Relaxed structures from a DFT study of the reaction W(CO)5* → W(CO)4* + CO* (further dissociation; following W(CO)6 → W(CO)5* + CO*; the grafted W is bonded to four Mo of the surface) on bare Mo(110)

They can include metastable forms and reference structures, such as a clean host or a free molecule. Learned potentials proposed many of the starting structures, and made any amorphous part.

A slab (C6Mo64O6W), relaxed in r2SCAN+rVV10 with the first 32 atoms held:
77
Lattice="10.8912 0 0 -3.6304 10.2683 0 0 0 25" pbc="T T F"
Mo 0.908 1.284 6
Mo 3.63 1.284 6
Mo 6.353 1.284 6
Mo 9.076 1.284 6
Mo 0 3.851 6
Mo 2.723 3.851 6
Mo 5.446 3.851 6
Mo 8.168 3.851 6
Mo -0.908 6.418 6
Mo 1.815 6.418 6
Mo 4.538 6.418 6
Mo 7.261 6.418 6
Mo -1.815 8.985 6
Mo 0.908 8.985 6
Mo 3.63 8.985 6
Mo 6.353 8.985 6
Mo 0 0 8.223
Mo 2.723 0 8.223
Mo 5.446 0 8.223
Mo 8.168 0 8.223
Mo -0.908 2.567 8.223
Mo 1.815 2.567 8.223
Mo 4.538 2.567 8.223
Mo 7.261 2.567 8.223
Mo -1.815 5.134 8.223
Mo 0.908 5.134 8.223
Mo 3.63 5.134 8.223
Mo 6.353 5.134 8.223
Mo -2.723 7.701 8.223
Mo 0 7.701 8.223
Mo 2.723 7.701 8.223
Mo 5.446 7.701 8.223
Mo 0.927 1.247 10.438
Mo 6.38 1.326 10.406
Mo 5.455 3.878 10.433
Mo 8.193 3.881 10.425
Mo -0.926 6.386 10.422
Mo 0.876 8.949 10.403
Mo -1.832 8.963 10.426
Mo 3.632 1.28 10.489
Mo 9.076 1.297 10.488
Mo 0.035 3.813 10.477
Mo 2.744 3.834 10.488
Mo 1.811 6.417 10.491
Mo 4.521 6.432 10.469
Mo 7.242 6.43 10.455
Mo 3.637 8.988 10.467
Mo 6.325 8.99 10.47
Mo 1.862 10.26 12.496
Mo 0.013 0.015 12.583
Mo -0.836 2.568 12.557
Mo 7.26 2.635 12.609
Mo -1.804 5.146 12.557
Mo 6.34 5.139 12.572
Mo 0.829 5.176 12.584
Mo -0.078 7.725 12.605
Mo 8.163 7.69 12.566
Mo 5.365 7.762 12.607
Mo 8.218 0.038 12.717
Mo 4.641 2.626 12.685
Mo 3.663 5.105 12.666
Mo 2.696 7.694 12.688
Mo -0.968 10.188 12.687
Mo 1.93 2.519 12.789
C 6.116 1.387 13.984
C 2.104 4.013 14.029
C 0.682 9.223 13.982
O 1.159 8.017 14.331
O 7.402 1.403 14.361
O 2.254 5.162 14.514
W 4.111 0.956 14.791
C 2.287 0.629 15.646
C 4.179 2.736 15.796
O 1.293 0.454 16.193
C 5.118 0.103 16.32
O 4.263 3.698 16.411
O 2.084 9.854 17.145

A slab (C6Mo64O6W), relaxed in r2SCAN+rVV10 with the first 32 atoms held:
77
Lattice="10.8912 0 0 -3.6304 10.2683 0 0 0 25" pbc="T T F"
Mo 0.908 1.284 6
Mo 3.63 1.284 6
Mo 6.353 1.284 6
Mo 9.076 1.284 6
Mo 0 3.851 6
Mo 2.723 3.851 6
Mo 5.446 3.851 6
Mo 8.168 3.851 6
Mo -0.908 6.418 6
Mo 1.815 6.418 6
Mo 4.538 6.418 6
Mo 7.261 6.418 6
Mo -1.815 8.985 6
Mo 0.908 8.985 6
Mo 3.63 8.985 6
Mo 6.353 8.985 6
Mo 0 0 8.223
Mo 2.723 0 8.223
Mo 5.446 0 8.223
Mo 8.168 0 8.223
Mo -0.908 2.567 8.223
Mo 1.815 2.567 8.223
Mo 4.538 2.567 8.223
Mo 7.261 2.567 8.223
Mo -1.815 5.134 8.223
Mo 0.908 5.134 8.223
Mo 3.63 5.134 8.223
Mo 6.353 5.134 8.223
Mo -2.723 7.701 8.223
Mo 0 7.701 8.223
Mo 2.723 7.701 8.223
Mo 5.446 7.701 8.223
Mo 0.885 1.277 10.446
Mo 3.606 1.251 10.441
Mo 6.36 1.285 10.4
Mo 2.702 3.797 10.415
Mo -0.89 6.431 10.448
Mo 4.545 6.431 10.447
Mo 7.285 6.46 10.419
Mo 6.367 9.021 10.421
Mo 9.059 1.31 10.477
Mo -0.006 3.839 10.494
Mo 5.442 3.864 10.469
Mo 8.161 3.881 10.484
Mo 1.838 6.405 10.47
Mo -1.818 8.985 10.451
Mo 0.919 8.956 10.456
Mo 3.642 8.976 10.482
Mo -2.729 7.737 12.541
Mo 2.647 0.014 12.581
Mo 8.177 0.025 12.581
Mo 10.828 0.042 12.58
Mo 4.574 2.464 12.561
Mo 3.536 5.008 12.612
Mo 0.879 5.157 12.583
Mo 0.044 7.64 12.569
Mo 5.501 7.757 12.637
Mo 1.85 10.181 12.636
Mo 7.19 2.545 12.658
Mo -0.883 2.558 12.654
Mo 9.058 5.165 12.675
Mo 6.42 5.327 12.664
Mo 2.759 7.689 12.733
Mo 1.783 2.574 12.758
C 4.773 6.045 13.933
O 8.637 3.598 14.22
C 7.395 4.13 14.151
C 0.631 10.133 14.215
C 3.386 3.284 14.271
O 4.311 7.263 14.32
W 5.318 4.039 14.68
O 2.319 2.778 14.764
O -0.266 10.128 15
C 5.902 2.443 15.813
C 4.52 4.8 16.385
O 6.238 1.58 16.483
O 4.055 5.243 17.329

A slab (C6Mo64O6W), relaxed in r2SCAN+rVV10 with the first 32 atoms held:
77
Lattice="10.8912 0 0 -3.6304 10.2683 0 0 0 25" pbc="T T F"
Mo 0.908 1.284 6
Mo 3.63 1.284 6
Mo 6.353 1.284 6
Mo 9.076 1.284 6
Mo 0 3.851 6
Mo 2.723 3.851 6
Mo 5.446 3.851 6
Mo 8.168 3.851 6
Mo -0.908 6.418 6
Mo 1.815 6.418 6
Mo 4.538 6.418 6
Mo 7.261 6.418 6
Mo -1.815 8.985 6
Mo 0.908 8.985 6
Mo 3.63 8.985 6
Mo 6.353 8.985 6
Mo 0 0 8.223
Mo 2.723 0 8.223
Mo 5.446 0 8.223
Mo 8.168 0 8.223
Mo -0.908 2.567 8.223
Mo 1.815 2.567 8.223
Mo 4.538 2.567 8.223
Mo 7.261 2.567 8.223
Mo -1.815 5.134 8.223
Mo 0.908 5.134 8.223
Mo 3.63 5.134 8.223
Mo 6.353 5.134 8.223
Mo -2.723 7.701 8.223
Mo 0 7.701 8.223
Mo 2.723 7.701 8.223
Mo 5.446 7.701 8.223
Mo 0.951 1.322 10.416
Mo 3.65 1.314 10.437
Mo 6.38 1.282 10.448
Mo 8.174 3.839 10.434
Mo 2.729 3.871 10.442
Mo 4.508 6.396 10.415
Mo 7.225 6.385 10.423
Mo 0.899 8.968 10.382
Mo 6.338 8.976 10.445
Mo 9.085 1.282 10.479
Mo 5.448 3.835 10.471
Mo 0.017 3.858 10.499
Mo -0.938 6.415 10.486
Mo 1.784 6.426 10.482
Mo -1.827 8.981 10.472
Mo 3.641 8.977 10.484
Mo 6.314 5.14 12.534
Mo 2.829 0.007 12.561
Mo 0.07 0.128 12.614
Mo 7.334 2.539 12.643
Mo 9.928 2.601 12.59
Mo 4.508 2.665 12.632
Mo 0.93 5.121 12.644
Mo 3.58 5.188 12.574
Mo 2.718 7.691 12.574
Mo 5.411 7.66 12.641
Mo 1.851 10.261 12.6
Mo 9.053 5.151 12.663
Mo 8.009 7.584 12.662
Mo -0.006 7.788 12.659
Mo 4.58 10.246 12.733
Mo 1.86 2.575 12.763
C 5.936 1.358 13.945
C 6.779 8.878 13.953
C -1.423 7.064 14.143
C 1.608 0.864 14.245
O -0.492 6.084 14.21
O 5.481 8.916 14.345
O 5.959 2.519 14.469
W -2.043 9.055 14.676
O 1.709 2.038 14.768
C -0.328 9.091 15.789
C -3.032 9.514 16.388
O 0.603 9.096 16.453
O 7.268 9.766 17.331

A slab (C6Mo64O6W), relaxed in r2SCAN+rVV10 with the first 32 atoms held:
77
Lattice="10.8912 0 0 -3.6304 10.2683 0 0 0 25" pbc="T T F"
Mo 0.908 1.284 6
Mo 3.63 1.284 6
Mo 6.353 1.284 6
Mo 9.076 1.284 6
Mo 0 3.851 6
Mo 2.723 3.851 6
Mo 5.446 3.851 6
Mo 8.168 3.851 6
Mo -0.908 6.418 6
Mo 1.815 6.418 6
Mo 4.538 6.418 6
Mo 7.261 6.418 6
Mo -1.815 8.985 6
Mo 0.908 8.985 6
Mo 3.63 8.985 6
Mo 6.353 8.985 6
Mo 0 0 8.223
Mo 2.723 0 8.223
Mo 5.446 0 8.223
Mo 8.168 0 8.223
Mo -0.908 2.567 8.223
Mo 1.815 2.567 8.223
Mo 4.538 2.567 8.223
Mo 7.261 2.567 8.223
Mo -1.815 5.134 8.223
Mo 0.908 5.134 8.223
Mo 3.63 5.134 8.223
Mo 6.353 5.134 8.223
Mo -2.723 7.701 8.223
Mo 0 7.701 8.223
Mo 2.723 7.701 8.223
Mo 5.446 7.701 8.223
Mo 6.388 1.302 10.429
Mo 8.165 3.844 10.407
Mo -0.914 6.39 10.422
Mo 4.523 6.4 10.436
Mo 7.232 6.384 10.419
Mo 0.923 9.011 10.372
Mo 0.905 1.287 10.467
Mo 3.659 1.307 10.452
Mo 9.094 1.257 10.492
Mo 5.446 3.841 10.473
Mo -0.005 3.867 10.492
Mo 2.707 3.865 10.452
Mo 1.825 6.424 10.47
Mo 6.357 8.946 10.468
Mo -1.832 8.992 10.463
Mo 3.638 8.987 10.511
Mo 6.347 5.121 12.548
Mo 2.725 0.052 12.592
Mo 4.444 2.594 12.589
Mo 7.295 2.566 12.646
Mo 9.895 2.639 12.586
Mo 3.613 5.173 12.582
Mo 9.033 5.157 12.623
Mo 8.177 7.573 12.595
Mo 2.793 7.665 12.616
Mo 0.11 7.788 12.554
Mo 4.546 10.238 12.604
Mo 1.841 2.584 12.651
Mo 0.869 5.158 12.706
Mo 5.501 7.71 12.693
Mo 5.447 0.04 12.801
Mo 0.1 0.054 12.919
C -1.072 6.843 14.049
C 6.311 1.238 14.12
C 0.373 1.592 14.062
C 0.522 9.332 14.117
C 7.238 8.591 14.239
O -0.703 5.571 14.339
O 5.975 8.994 14.373
O 0.461 2.76 14.518
W -1.642 8.681 14.726
O 6.801 2.067 14.877
O 0.202 9.275 15.384
C -2.557 8.76 16.56
O 7.742 8.778 17.538

A slab (C6Mo64O6W), relaxed in r2SCAN+rVV10 with the first 32 atoms held:
77
Lattice="10.8912 0 0 -3.6304 10.2683 0 0 0 25" pbc="T T F"
Mo 0.908 1.284 6
Mo 3.63 1.284 6
Mo 6.353 1.284 6
Mo 9.076 1.284 6
Mo 0 3.851 6
Mo 2.723 3.851 6
Mo 5.446 3.851 6
Mo 8.168 3.851 6
Mo -0.908 6.418 6
Mo 1.815 6.418 6
Mo 4.538 6.418 6
Mo 7.261 6.418 6
Mo -1.815 8.985 6
Mo 0.908 8.985 6
Mo 3.63 8.985 6
Mo 6.353 8.985 6
Mo 0 0 8.223
Mo 2.723 0 8.223
Mo 5.446 0 8.223
Mo 8.168 0 8.223
Mo -0.908 2.567 8.223
Mo 1.815 2.567 8.223
Mo 4.538 2.567 8.223
Mo 7.261 2.567 8.223
Mo -1.815 5.134 8.223
Mo 0.908 5.134 8.223
Mo 3.63 5.134 8.223
Mo 6.353 5.134 8.223
Mo -2.723 7.701 8.223
Mo 0 7.701 8.223
Mo 2.723 7.701 8.223
Mo 5.446 7.701 8.223
Mo 6.385 1.308 10.435
Mo 8.167 3.84 10.409
Mo -0.918 6.385 10.418
Mo 4.515 6.409 10.431
Mo 7.229 6.386 10.423
Mo 0.928 9 10.369
Mo 0.912 1.289 10.47
Mo 3.668 1.302 10.45
Mo 9.099 1.255 10.49
Mo -0.002 3.865 10.493
Mo 2.712 3.861 10.456
Mo 5.436 3.851 10.476
Mo 1.822 6.425 10.464
Mo 6.357 8.949 10.469
Mo -1.832 8.991 10.463
Mo 3.639 8.988 10.507
Mo 6.339 5.144 12.528
Mo 0.104 7.766 12.545
Mo 2.736 0.028 12.586
Mo 7.324 2.556 12.628
Mo 9.877 2.643 12.605
Mo 3.587 5.217 12.582
Mo 9.032 5.157 12.625
Mo 8.178 7.578 12.595
Mo 2.797 7.668 12.636
Mo 4.562 10.261 12.626
Mo 1.879 2.576 12.654
Mo 4.452 2.667 12.656
Mo 0.871 5.161 12.706
Mo 5.489 7.734 12.689
Mo 5.432 0.007 12.76
Mo 0.103 0.07 12.92
C 5.942 1.445 13.977
C 0.391 1.608 14.052
C -1.082 6.839 14.053
C 0.549 9.264 14.095
C 7.24 8.599 14.226
O -0.716 5.57 14.349
O 5.981 9.031 14.357
O 5.961 2.583 14.515
O 0.467 2.788 14.487
W -1.635 8.691 14.717
O 0.227 9.247 15.364
C -2.589 8.921 16.52
O 7.682 9.021 17.476

A slab (C6Mo64O6W), relaxed in r2SCAN+rVV10 with the first 32 atoms held:
77
Lattice="10.8912 0 0 -3.6304 10.2683 0 0 0 25" pbc="T T F"
Mo 0.908 1.284 6
Mo 3.63 1.284 6
Mo 6.353 1.284 6
Mo 9.076 1.284 6
Mo 0 3.851 6
Mo 2.723 3.851 6
Mo 5.446 3.851 6
Mo 8.168 3.851 6
Mo -0.908 6.418 6
Mo 1.815 6.418 6
Mo 4.538 6.418 6
Mo 7.261 6.418 6
Mo -1.815 8.985 6
Mo 0.908 8.985 6
Mo 3.63 8.985 6
Mo 6.353 8.985 6
Mo 0 0 8.223
Mo 2.723 0 8.223
Mo 5.446 0 8.223
Mo 8.168 0 8.223
Mo -0.908 2.567 8.223
Mo 1.815 2.567 8.223
Mo 4.538 2.567 8.223
Mo 7.261 2.567 8.223
Mo -1.815 5.134 8.223
Mo 0.908 5.134 8.223
Mo 3.63 5.134 8.223
Mo 6.353 5.134 8.223
Mo -2.723 7.701 8.223
Mo 0 7.701 8.223
Mo 2.723 7.701 8.223
Mo 5.446 7.701 8.223
Mo 0.95 1.316 10.417
Mo 3.656 1.318 10.429
Mo 8.174 3.836 10.435
Mo 2.732 3.872 10.431
Mo 4.5 6.408 10.428
Mo 7.222 6.377 10.417
Mo -1.823 8.974 10.45
Mo 0.91 8.96 10.406
Mo 6.336 8.972 10.443
Mo 6.376 1.283 10.464
Mo 9.082 1.286 10.477
Mo 5.445 3.84 10.469
Mo 0.015 3.85 10.508
Mo -0.934 6.41 10.48
Mo 1.774 6.405 10.46
Mo 3.651 8.994 10.467
Mo 6.316 5.138 12.533
Mo 2.812 0.039 12.563
Mo 5.487 0.023 12.646
Mo 0.062 0.066 12.573
Mo 7.341 2.547 12.648
Mo 9.929 2.59 12.595
Mo 4.484 2.684 12.63
Mo 0.942 5.124 12.633
Mo 3.588 5.194 12.59
Mo 8.018 7.554 12.618
Mo 2.717 7.677 12.645
Mo 9.062 5.171 12.67
Mo 5.446 7.686 12.669
Mo -0.037 7.81 12.671
Mo 4.584 10.244 12.717
Mo 1.872 2.581 12.765
C 5.891 1.419 13.962
C 6.836 8.846 14.012
C 1.63 0.841 14.24
O -0.53 6.031 14.224
C -1.346 7.106 14.236
O 5.532 8.94 14.376
O 5.948 2.577 14.478
C 2.063 8.149 14.498
W -2.057 9.033 14.58
O 1.543 2.039 14.733
O 1.748 8.326 15.599
C -2.691 9.448 16.475
O -3.066 9.705 17.523
